Relaxed structures from a DFT study of Mg on Ga's site at the Ga core of the 90° Shockley partial in GaAs (F-43m)

They can include metastable forms and reference structures, such as a clean host or a free molecule. Learned potentials proposed many of the starting structures, and made any amorphous part.

The defect in the dipole's cell (As288Ga287Mg, charge +2, net moment 1 μB), relaxed in r2SCAN:
576
Lattice="19.6274 -19.6999 0.0151 21.968 19.6999 -0.0305 0 0 16.0337" pbc="T T T"
As 20.441 -16.826 0.021
Ga 22.724 -15.987 0.026
As 15.682 -13.54 0.015
As 22.623 -13.534 0.015
Ga 18.002 -12.716 0.016
Ga 24.897 -12.665 0.009
As 10.981 -10.265 0.025
As 17.971 -10.257 0.007
Ga 20.287 -9.435 0.005
Ga 29.506 -6.189 0.013
Ga 8.63 -6.109 0.023
As 29.564 -3.734 0.006
As 8.578 -3.629 0.029
Ga 3.831 -2.871 0.027
Ga 1.129 0.419 0.035
As 35.449 2.821 0.006
As 7.624 2.927 0.002
Ga 37.761 3.704 -0.006
As 30.597 6.099 0.03
As 16.681 6.158 -0.01
As 23.575 6.164 -0.009
Ga 32.936 6.945 0.002
Ga 18.98 6.976 -0.012
Ga 25.908 6.978 -0.001
As 12.136 9.429 -0.015
As 19.017 9.426 -0.004
As 25.953 9.442 -0.002
Ga 14.435 10.216 0.02
Ga 21.317 10.258 -0.009
Ga 28.282 10.265 0.013
As 21.288 12.715 -0.01
As 28.274 12.738 0
Ga 16.696 13.467 -0.012
Ga 23.592 13.54 -0.01
As 23.493 15.997 -0.016
Ga 18.861 16.797 -0.018
As 3.485 -0.417 0.105
Ga 8.025 0.491 0.102
Ga 30.581 3.614 0.082
As 14.41 12.652 0.064
Ga 31.877 -3.013 0.213
As 32.436 -0.625 0.724
As 34.73 -0.618 1.742
As 12.26 -3.619 1.906
As 28.784 -0.472 1.939
As 14.963 -0.387 1.926
Ga 24.31 0.429 1.92
Ga 10.975 0.685 1.89
As 16.99 -16.821 2.017
Ga 19.292 -15.987 2.025
As 19.173 -13.537 2.017
As 26.042 -13.485 2
Ga 14.471 -12.757 2.02
Ga 21.473 -12.711 2.017
As 14.468 -10.276 2.012
As 21.439 -10.258 2.007
As 28.303 -10.232 1.989
Ga 30.615 -9.49 1.997
Ga 9.815 -9.413 2.033
Ga 16.802 -9.446 2.012
Ga 23.737 -9.425 2.007
As 30.608 -7.067 2.003
As 16.843 -6.978 2.009
As 23.767 -6.975 1.998
As 9.831 -6.919 2.026
Ga 19.178 -6.158 2.003
Ga 26.071 -6.164 1.995
Ga 12.182 -6.101 1.964
As 5.055 -3.664 2.034
As 19.299 -3.698 1.998
As 26.163 -3.709 1.988
Ga 35.113 -3.037 2.007
Ga 21.635 -2.861 1.987
Ga 28.468 -2.927 2.006
Ga 14.679 -2.818 1.987
As 21.952 -0.413 1.963
Ga 17.316 0.399 1.951
Ga 39.291 0.428 1.98
As 4.244 2.877 2.014
As 17.661 2.851 1.97
As 24.62 2.873 1.976
As 10.896 3.076 1.971
Ga 34.156 3.565 2.01
Ga 19.979 3.688 1.979
Ga 26.997 3.668 1.99
Ga 6.481 3.783 1.996
Ga 13.238 3.808 1.957
As 20.109 6.145 1.989
As 27.08 6.136 1.996
As 34.1 6.064 1.997
As 13.246 6.231 2.001
Ga 29.43 6.933 2.04
Ga 8.69 7.044 1.954
Ga 15.561 6.978 1.995
Ga 22.422 6.983 1.993
As 15.577 9.415 2.018
As 22.471 9.443 1.996
As 29.46 9.421 2.017
Ga 17.87 10.237 2.001
Ga 24.788 10.269 1.999
As 17.837 12.685 2.003
As 24.774 12.733 1.997
Ga 20.124 13.521 1.995
Ga 27.094 13.568 2.005
As 20.019 15.975 1.985
Ga 22.3 16.813 1.986
As 21.987 19.271 1.999
Ga 32.895 -6.296 2.111
Ga 7.38 -2.798 2.063
Ga 4.695 0.439 2.077
As 31.705 2.77 2.135
As 32.859 -3.868 2.237
As 7.125 -0.328 2.223
Ga 31.031 0.397 2.448
Ga 11.136 -2.857 3.946
As 11.744 -0.441 3.871
As 38.091 -0.433 3.92
Ga 27.637 0.407 3.894
Ga 35.703 0.412 3.881
As 20.448 -16.828 4.027
Ga 22.732 -15.99 4.037
As 15.678 -13.552 4.019
As 22.619 -13.542 4.022
Ga 17.999 -12.726 4.018
Ga 24.901 -12.705 4.021
As 10.981 -10.278 4.031
As 17.973 -10.269 4.011
As 24.863 -10.264 4.01
Ga 27.154 -9.46 3.999
Ga 13.307 -9.417 4.012
Ga 20.289 -9.444 4.01
As 20.328 -6.987 4.001
As 27.157 -7.03 4
As 13.332 -6.93 3.996
Ga 29.468 -6.324 4.006
Ga 22.639 -6.152 4
Ga 15.686 -6.137 4.012
Ga 8.668 -6.047 4.037
As 29.461 -3.912 3.994
As 36.246 -3.768 4.03
As 15.782 -3.672 4.013
As 22.756 -3.697 3.989
Ga 3.808 -2.878 4.027
Ga 18.153 -2.859 3.996
Ga 25.07 -2.871 3.988
As 3.502 -0.417 4.039
As 18.435 -0.408 3.984
As 25.335 -0.419 3.958
Ga 1.162 0.422 4.007
Ga 14.072 0.422 3.997
Ga 20.811 0.419 3.974
As 28.139 2.828 4.017
As 14.27 2.882 3.964
As 21.12 2.867 3.979
As 35.419 2.852 3.997
As 7.549 3.013 4.029
Ga 16.576 3.693 3.978
Ga 23.462 3.699 3.98
Ga 37.758 3.692 3.983
Ga 9.791 3.899 4.019
As 16.672 6.143 3.999
As 23.581 6.16 3.991
As 9.825 6.304 3.97
Ga 32.938 6.929 4.011
Ga 12.131 7.044 4
Ga 18.976 6.964 3.993
Ga 25.915 6.98 3.997
As 19.012 9.415 4
As 25.963 9.45 4
As 12.128 9.464 4.005
Ga 14.442 10.203 4.031
Ga 21.311 10.251 4
Ga 28.295 10.283 4.012
As 21.282 12.707 3.998
As 28.303 12.768 4.006
Ga 16.696 13.483 4.015
Ga 23.584 13.532 3.998
As 23.477 15.989 3.991
Ga 18.863 16.815 3.982
As 8.678 -3.535 4.05
Ga 30.565 3.605 4.13
As 30.591 6.09 4.073
As 14.428 12.629 4.074
Ga 31.671 -3.039 4.239
Ga 8.071 0.637 4.354
As 31.152 -0.636 4.767
Ga 10.282 0.653 5.452
As 28.846 -0.618 5.753
As 34.787 -0.482 5.929
Ga 39.267 0.416 5.933
As 10.927 2.971 5.938
As 16.966 -16.831 6.021
Ga 19.276 -16.002 6.028
As 19.163 -13.549 6.024
As 26.035 -13.485 6.042
Ga 14.51 -12.719 6.025
Ga 21.465 -12.723 6.026
As 14.488 -10.253 6.012
As 21.432 -10.269 6.016
As 28.301 -10.225 6.011
Ga 30.609 -9.467 6.028
Ga 9.815 -9.419 6.035
Ga 16.819 -9.442 6.014
Ga 23.729 -9.437 6.012
As 16.859 -6.982 6.001
As 23.755 -6.99 6.006
As 30.606 -7.04 6.034
As 9.829 -6.926 6.037
Ga 19.189 -6.159 6.001
Ga 26.057 -6.192 6.005
Ga 12.177 -6.099 6.018
As 5.008 -3.707 6.029
As 19.313 -3.701 5.986
As 26.125 -3.748 6
As 12.232 -3.607 6.022
Ga 28.425 -3.021 5.978
Ga 21.646 -2.863 5.992
Ga 35.088 -2.945 6.017
Ga 7.311 -2.834 6.041
Ga 14.643 -2.828 6.033
As 21.945 -0.414 5.974
Ga 17.337 0.419 6.023
Ga 24.277 0.439 5.973
As 4.226 2.88 6.038
As 17.678 2.862 5.989
As 24.6 2.882 5.992
Ga 20.003 3.691 5.988
Ga 26.963 3.695 5.992
Ga 34.236 3.681 6.04
Ga 13.211 3.762 5.956
As 20.113 6.147 5.997
As 34.154 6.142 6.014
As 13.251 6.195 5.986
As 27.067 6.155 6.009
Ga 8.686 7.049 5.992
Ga 15.557 6.973 6.006
Ga 22.428 6.976 5.997
Ga 29.413 6.96 6.048
As 15.576 9.41 6.032
As 22.467 9.433 6.002
As 29.453 9.438 6.025
Ga 17.874 10.225 6.005
Ga 24.784 10.252 6.004
As 17.847 12.669 6.007
As 24.756 12.713 6.002
Ga 20.126 13.529 6.001
Ga 27.072 13.535 6.005
As 20.02 15.987 5.991
Ga 22.303 16.823 5.995
As 22.002 19.283 5.974
Ga 32.904 -6.284 6.088
As 14.931 -0.366 6.127
Ga 4.495 0.425 6.097
Ga 6.473 3.779 6.051
As 32.873 -3.852 6.169
As 6.79 -0.412 6.154
As 31.906 2.82 6.15
Ga 32.556 0.44 6.457
As 10.271 -0.397 7.724
Ga 10.848 -2.823 7.942
As 25.489 -0.416 7.916
Ga 27.887 0.42 7.886
Ga 35.944 0.386 7.885
As 20.431 -16.829 8.039
Ga 22.712 -15.989 8.047
As 15.683 -13.544 8.032
As 22.617 -13.535 8.034
Ga 18.004 -12.724 8.031
Ga 24.891 -12.665 8.031
As 10.98 -10.269 8.043
As 17.975 -10.267 8.02
As 24.874 -10.224 8.021
Ga 13.315 -9.442 8.02
Ga 20.29 -9.44 8.02
Ga 27.171 -9.41 8.011
As 13.359 -6.967 8
As 20.328 -6.981 8.009
As 27.198 -6.968 8.014
Ga 15.708 -6.168 8.006
Ga 29.505 -6.185 8.029
Ga 8.604 -6.134 8.041
Ga 22.642 -6.15 8.009
As 36.239 -3.793 8.004
As 8.521 -3.665 8.049
As 15.832 -3.708 7.99
As 22.763 -3.69 7.999
As 29.564 -3.731 8.023
Ga 3.817 -2.873 8.045
Ga 18.192 -2.882 7.997
Ga 25.081 -2.857 7.998
As 18.523 -0.434 7.975
As 38.247 -0.438 7.974
Ga 20.848 0.423 7.975
As 35.449 2.819 8.023
As 7.625 2.9 8.026
As 21.129 2.87 7.995
As 28.174 2.857 7.975
As 14.309 3.025 7.999
Ga 16.632 3.743 7.996
Ga 23.464 3.709 7.998
Ga 37.762 3.701 8.011
Ga 9.855 3.815 7.951
As 30.596 6.097 8.047
As 9.834 6.238 7.976
As 16.695 6.18 8.011
As 23.575 6.163 8.006
Ga 32.936 6.942 8.019
Ga 12.134 7.005 7.992
Ga 18.997 6.987 8.005
Ga 25.907 6.973 8.015
As 12.134 9.429 8.001
As 19.02 9.434 8.013
As 25.947 9.435 8.015
Ga 14.434 10.216 8.037
Ga 21.32 10.261 8.007
Ga 28.274 10.252 8.03
As 21.286 12.716 8.007
As 28.254 12.72 8.017
Ga 16.697 13.467 8.005
Ga 23.589 13.538 8.008
As 23.483 15.994 8.002
Ga 18.863 16.798 7.999
As 3.465 -0.421 8.123
Ga 1.117 0.415 8.054
Ga 7.934 0.438 8.137
Ga 30.58 3.613 8.099
As 14.41 12.652 8.081
Ga 31.878 -3.012 8.229
Ga 13.944 0.633 8.165
As 32.437 -0.624 8.742
Ga 11.546 0.654 9.492
As 34.732 -0.618 9.759
As 12.243 -3.602 9.893
Ga 24.324 0.43 9.931
As 10.958 2.988 9.945
As 16.988 -16.823 10.037
Ga 19.289 -15.989 10.045
As 19.171 -13.539 10.037
As 26.039 -13.493 10.017
Ga 14.471 -12.761 10.037
Ga 21.471 -12.712 10.036
As 14.469 -10.281 10.03
As 21.438 -10.259 10.025
As 28.3 -10.232 10.006
Ga 16.806 -9.461 10.024
Ga 30.611 -9.484 10.01
Ga 23.735 -9.423 10.025
As 30.606 -7.063 10.017
As 16.853 -6.997 10.014
As 23.767 -6.972 10.016
As 9.831 -6.918 10.039
Ga 19.184 -6.166 10.014
Ga 26.069 -6.159 10.015
Ga 12.18 -6.091 9.972
As 19.314 -3.705 10.007
As 26.162 -3.706 10.007
Ga 35.113 -3.036 10.024
Ga 14.675 -2.86 9.97
Ga 21.647 -2.861 10
Ga 28.468 -2.926 10.023
As 28.781 -0.47 9.956
As 15.156 -0.427 9.984
As 21.971 -0.413 9.97
Ga 17.477 0.424 9.983
Ga 39.294 0.427 10.002
As 4.236 2.873 10.032
As 17.7 2.873 10.002
As 24.624 2.875 9.994
Ga 34.155 3.564 10.027
Ga 20.014 3.702 10.002
Ga 27 3.669 10.008
Ga 6.478 3.77 9.999
Ga 13.218 3.845 10.013
As 27.081 6.137 10.014
As 34.1 6.063 10.015
As 20.121 6.155 10.009
As 13.267 6.257 10.013
Ga 8.686 7.043 9.968
Ga 15.578 6.995 10.02
Ga 22.432 6.988 10.011
As 15.584 9.427 10.036
As 22.472 9.445 10.014
As 29.46 9.422 10.034
Ga 17.876 10.245 10.02
Ga 24.788 10.268 10.017
As 17.84 12.691 10.021
As 24.768 12.73 10.015
Ga 20.126 13.524 10.014
Ga 27.086 13.56 10.024
As 20.019 15.977 10.005
Ga 22.3 16.815 10.008
As 21.991 19.272 10.028
Ga 9.816 -9.412 10.05
Ga 32.895 -6.295 10.128
As 5.038 -3.675 10.054
Ga 7.355 -2.807 10.093
Ga 4.657 0.429 10.108
Ga 29.431 6.934 10.058
As 31.704 2.77 10.153
As 32.859 -3.867 10.254
As 7.05 -0.348 10.256
Ga 31.029 0.397 10.465
As 11.818 -0.394 11.721
As 38.09 -0.433 11.94
Ga 27.636 0.408 11.913
Ga 35.702 0.412 11.899
As 20.448 -16.828 12.048
As 15.677 -13.552 12.038
As 22.619 -13.542 12.041
Ga 17.999 -12.725 12.037
Ga 24.901 -12.706 12.033
As 10.981 -10.276 12.047
As 17.972 -10.268 12.031
As 24.862 -10.263 12.026
Ga 27.154 -9.459 12.015
Ga 13.306 -9.413 12.026
Ga 20.288 -9.443 12.028
As 20.327 -6.985 12.02
As 27.156 -7.03 12.018
As 13.333 -6.925 12.004
Ga 29.467 -6.324 12.023
Ga 15.695 -6.157 12.008
Ga 22.638 -6.149 12.018
As 29.459 -3.911 12.012
As 36.246 -3.766 12.048
As 15.804 -3.7 11.991
As 22.755 -3.694 12.009
Ga 18.171 -2.868 12.003
Ga 25.069 -2.868 12.007
Ga 11.181 -2.793 11.951
As 18.513 -0.42 12.02
As 25.332 -0.416 11.98
Ga 1.165 0.421 12.042
Ga 14.125 0.4 12.002
Ga 20.863 0.421 11.994
As 28.139 2.829 12.036
As 14.285 2.878 11.979
As 21.133 2.871 12.007
As 35.419 2.852 12.015
As 7.57 3.005 12.026
Ga 16.581 3.694 12.008
Ga 23.471 3.704 12.002
Ga 37.757 3.692 12.002
Ga 9.829 3.863 11.971
As 16.68 6.146 12.019
As 23.586 6.164 12.011
As 9.837 6.279 11.962
Ga 32.938 6.93 12.028
Ga 18.982 6.967 12.014
Ga 25.919 6.984 12.015
Ga 12.13 7.058 12.004
As 19.015 9.418 12.018
As 12.127 9.475 12.016
As 25.968 9.454 12.018
Ga 14.443 10.206 12.048
Ga 21.314 10.253 12.019
Ga 28.3 10.289 12.03
As 21.283 12.709 12.017
As 28.311 12.776 12.022
Ga 16.697 13.485 12.033
Ga 23.586 13.533 12.018
As 23.479 15.989 12.013
Ga 18.863 16.816 12.001
Ga 22.731 -15.991 12.053
Ga 8.679 -6.03 12.051
As 8.707 -3.515 12.055
Ga 3.81 -2.879 12.052
As 3.505 -0.418 12.087
Ga 30.564 3.606 12.148
As 30.591 6.092 12.091
As 14.428 12.632 12.091
Ga 31.67 -3.039 12.257
Ga 8.066 0.621 12.331
As 31.15 -0.636 12.785
Ga 10.341 0.715 13.293
As 28.844 -0.618 13.772
As 34.784 -0.482 13.945
As 10.951 3.003 13.933
As 16.967 -16.829 14.04
Ga 19.277 -15.999 14.048
As 19.162 -13.545 14.045
Ga 14.509 -12.714 14.041
Ga 21.465 -12.72 14.044
As 21.43 -10.266 14.035
As 14.486 -10.247 14.028
As 28.306 -10.235 14.02
Ga 30.611 -9.467 14.044
Ga 16.817 -9.434 14.032
Ga 23.728 -9.436 14.028
As 16.853 -6.974 14.02
As 23.753 -6.988 14.024
As 9.84 -6.914 14.05
Ga 19.185 -6.156 14.02
Ga 26.056 -6.192 14.023
Ga 12.186 -6.079 14.027
As 5.032 -3.696 14.047
As 19.308 -3.699 14.01
As 26.123 -3.748 14.02
As 12.264 -3.587 14.024
Ga 28.424 -3.022 13.997
Ga 21.642 -2.861 14.013
Ga 35.086 -2.945 14.034
Ga 14.693 -2.838 14.003
As 15.026 -0.419 14.049
As 21.949 -0.413 14.014
Ga 17.361 0.403 14.025
Ga 24.278 0.441 14.002
Ga 39.265 0.417 13.954
As 4.241 2.881 14.05
As 17.67 2.855 14.017
As 24.602 2.884 14.016
Ga 19.99 3.688 14.011
Ga 26.964 3.697 14.012
Ga 6.485 3.784 14.039
Ga 13.247 3.792 13.983
As 20.113 6.145 14.018
As 34.154 6.144 14.031
As 13.253 6.22 13.985
As 27.069 6.158 14.027
Ga 8.699 7.035 13.988
Ga 15.56 6.98 14.023
Ga 22.428 6.977 14.016
As 15.58 9.416 14.048
As 22.471 9.435 14.021
As 29.457 9.444 14.042
Ga 17.876 10.228 14.023
Ga 24.788 10.257 14.022
As 17.849 12.672 14.024
As 24.766 12.719 14.02
Ga 20.127 13.53 14.019
Ga 27.083 13.544 14.022
As 20.021 15.988 14.009
Ga 22.304 16.824 14.014
As 21.998 19.283 14
As 26.043 -13.483 14.051
Ga 9.819 -9.411 14.052
As 30.606 -7.041 14.051
Ga 32.904 -6.284 14.105
Ga 7.349 -2.837 14.054
Ga 4.543 0.43 14.129
Ga 34.236 3.682 14.057
Ga 29.415 6.965 14.067
As 32.872 -3.852 14.186
As 6.866 -0.407 14.189
As 31.906 2.821 14.167
Ga 32.554 0.441 14.474
As 10.652 -0.318 15.74
As 25.487 -0.417 15.942
Ga 27.886 0.42 15.906
Ga 35.94 0.387 15.901
Mg 13.559 0.474 15.931
Ga 9.845 3.832 15.937
As 24.877 -10.225 16.034
Ga 13.315 -9.433 16.036
Ga 27.177 -9.417 16.023
As 13.358 -6.958 16.015
As 20.323 -6.976 16.03
As 27.2 -6.974 16.028
Ga 15.705 -6.148 16.03
Ga 22.638 -6.148 16.028
As 36.238 -3.793 16.021
As 15.818 -3.691 16.02
As 22.757 -3.689 16.02
Ga 18.177 -2.875 16.018
Ga 25.077 -2.858 16.017
Ga 10.925 -2.802 15.986
As 18.49 -0.429 16.016
As 38.241 -0.439 15.991
Ga 20.818 0.421 16.009
As 14.26 2.941 15.994
As 21.12 2.868 16.015
As 28.175 2.857 15.993
Ga 16.553 3.714 16.011
Ga 23.456 3.709 16.017
As 9.841 6.25 15.988
Ga 12.146 7.005 16.004
